Relaxed structures: Al3Sc(111) on Ta2C(0001) (anti-CdI2 structure)

The metal film is strained to fit the substrate, and the learned potential PET-MAD placed it. DFT then relaxed the substrate's upper half and the film's two nearest planes, with the rest of the film rigid.

The substrate's slab alone (26 C and 52 Ta atoms), relaxed in r2SCAN+rVV10:
78
Lattice="3.1028 -10.7485 0 10.8599 -2.6871 0 0 0 28.0382" pbc="T T F"
Ta 12.413 -12.541 5.5
Ta 4.656 -9.853 5.5
Ta 7.758 -9.854 5.5
Ta 10.861 -9.854 5.5
Ta 3.104 -7.166 5.5
Ta 6.207 -7.166 5.5
Ta 9.31 -7.166 5.5
Ta 1.553 -4.479 5.5
Ta 4.656 -4.479 5.5
Ta 7.758 -4.479 5.5
Ta 10.861 -4.479 5.5
Ta 3.104 -1.792 5.5
Ta 6.207 -1.792 5.5
C 6.206 -10.749 6.71
C 9.309 -10.749 6.71
C 12.412 -10.749 6.71
C 4.655 -8.062 6.71
C 7.758 -8.062 6.71
C 10.861 -8.062 6.71
C 3.103 -5.375 6.71
C 6.206 -5.375 6.71
C 9.309 -5.375 6.71
C 1.552 -2.687 6.71
C 4.655 -2.688 6.71
C 7.758 -2.688 6.71
C 0.001 0 6.71
Ta 7.757 -11.644 7.956
Ta 10.86 -11.644 7.956
Ta 3.103 -8.957 7.956
Ta 6.206 -8.957 7.956
Ta 9.309 -8.957 7.956
Ta 12.411 -8.957 7.956
Ta 4.654 -6.27 7.956
Ta 7.757 -6.27 7.956
Ta 10.86 -6.27 7.956
Ta 3.103 -3.583 7.956
Ta 6.206 -3.583 7.956
Ta 9.309 -3.583 7.956
Ta 1.551 -0.896 7.956
Ta 12.413 -12.539 10.43
Ta 4.656 -9.852 10.43
Ta 7.759 -9.852 10.43
Ta 10.861 -9.852 10.43
Ta 3.104 -7.165 10.43
Ta 6.207 -7.165 10.43
Ta 9.31 -7.165 10.43
Ta 1.553 -4.478 10.43
Ta 4.656 -4.478 10.43
Ta 7.759 -4.478 10.43
Ta 10.861 -4.478 10.43
Ta 3.104 -1.791 10.43
Ta 6.207 -1.791 10.43
C 3.104 -10.748 11.673
C 6.207 -10.748 11.673
C 9.31 -10.748 11.673
C 12.413 -10.748 11.673
C 4.656 -8.061 11.673
C 7.758 -8.061 11.673
C 10.861 -8.061 11.673
C 3.104 -5.373 11.673
C 6.207 -5.373 11.673
C 9.31 -5.373 11.673
C 1.553 -2.686 11.673
C 4.656 -2.686 11.673
C 7.758 -2.686 11.673
Ta 7.758 -11.643 12.883
Ta 10.861 -11.643 12.883
Ta 3.104 -8.956 12.883
Ta 6.207 -8.956 12.883
Ta 9.31 -8.956 12.883
Ta 12.413 -8.956 12.883
Ta 4.656 -6.269 12.883
Ta 7.758 -6.269 12.883
Ta 10.861 -6.269 12.883
Ta 3.104 -3.582 12.883
Ta 6.207 -3.582 12.883
Ta 9.31 -3.582 12.883
Ta 1.553 -0.895 12.883

The strained film alone (48 Al and 16 Sc atoms), relaxed in r2SCAN+rVV10:
64
Lattice="3.1028 -10.7485 0 10.8599 -2.6871 0 0 0 28.0382" pbc="T T F"
Al 11.748 -12.276 14.907
Al 6.318 -10.933 14.907
Al 10.977 -9.609 14.906
Al 8.242 -8.932 14.908
Al 5.547 -8.265 14.906
Al 2.812 -7.589 14.908
Al 10.196 -6.902 14.907
Al 4.766 -5.558 14.907
Al 9.426 -4.234 14.906
Al 6.691 -3.558 14.908
Al 3.996 -2.891 14.906
Al 1.261 -2.214 14.908
Sc 9.03 -11.616 15.111
Sc 3.6 -10.272 15.111
Sc 7.479 -6.242 15.111
Sc 2.049 -4.898 15.111
Al 13.276 -11.821 17.407
Al 10.608 -11.161 17.407
Al 7.846 -10.478 17.407
Al 5.178 -9.817 17.407
Al 12.514 -9.181 17.406
Al 7.084 -7.837 17.406
Al 11.725 -6.447 17.407
Al 9.056 -5.787 17.407
Al 6.295 -5.104 17.407
Al 3.626 -4.443 17.407
Al 10.963 -3.807 17.406
Al 5.533 -2.463 17.406
Sc 9.806 -8.482 17.462
Sc 4.376 -7.138 17.462
Sc 8.254 -3.107 17.462
Sc 2.824 -1.764 17.462
Sc 12.132 -10.72 19.83
Al 9.417 -10.048 19.83
Sc 6.702 -9.376 19.83
Al 3.987 -8.705 19.83
Al 11.356 -8.033 19.83
Al 8.641 -7.361 19.83
Al 5.926 -6.689 19.83
Al 3.211 -6.017 19.83
Sc 10.58 -5.346 19.83
Al 7.865 -4.674 19.83
Sc 5.15 -4.002 19.83
Al 2.435 -3.33 19.83
Al 9.805 -2.659 19.83
Al 7.09 -1.987 19.83
Al 4.375 -1.315 19.83
Al 1.66 -0.643 19.83
Al 11.744 -12.287 22.186
Sc 9.029 -11.616 22.186
Al 6.314 -10.944 22.186
Sc 3.599 -10.272 22.186
Al 10.968 -9.6 22.186
Al 8.253 -8.928 22.186
Al 5.538 -8.257 22.186
Al 2.823 -7.585 22.186
Al 10.192 -6.913 22.186
Sc 7.477 -6.241 22.186
Al 4.763 -5.57 22.186
Sc 2.048 -4.898 22.186
Al 9.417 -4.226 22.186
Al 6.702 -3.554 22.186
Al 3.987 -2.882 22.186
Al 1.272 -2.211 22.186
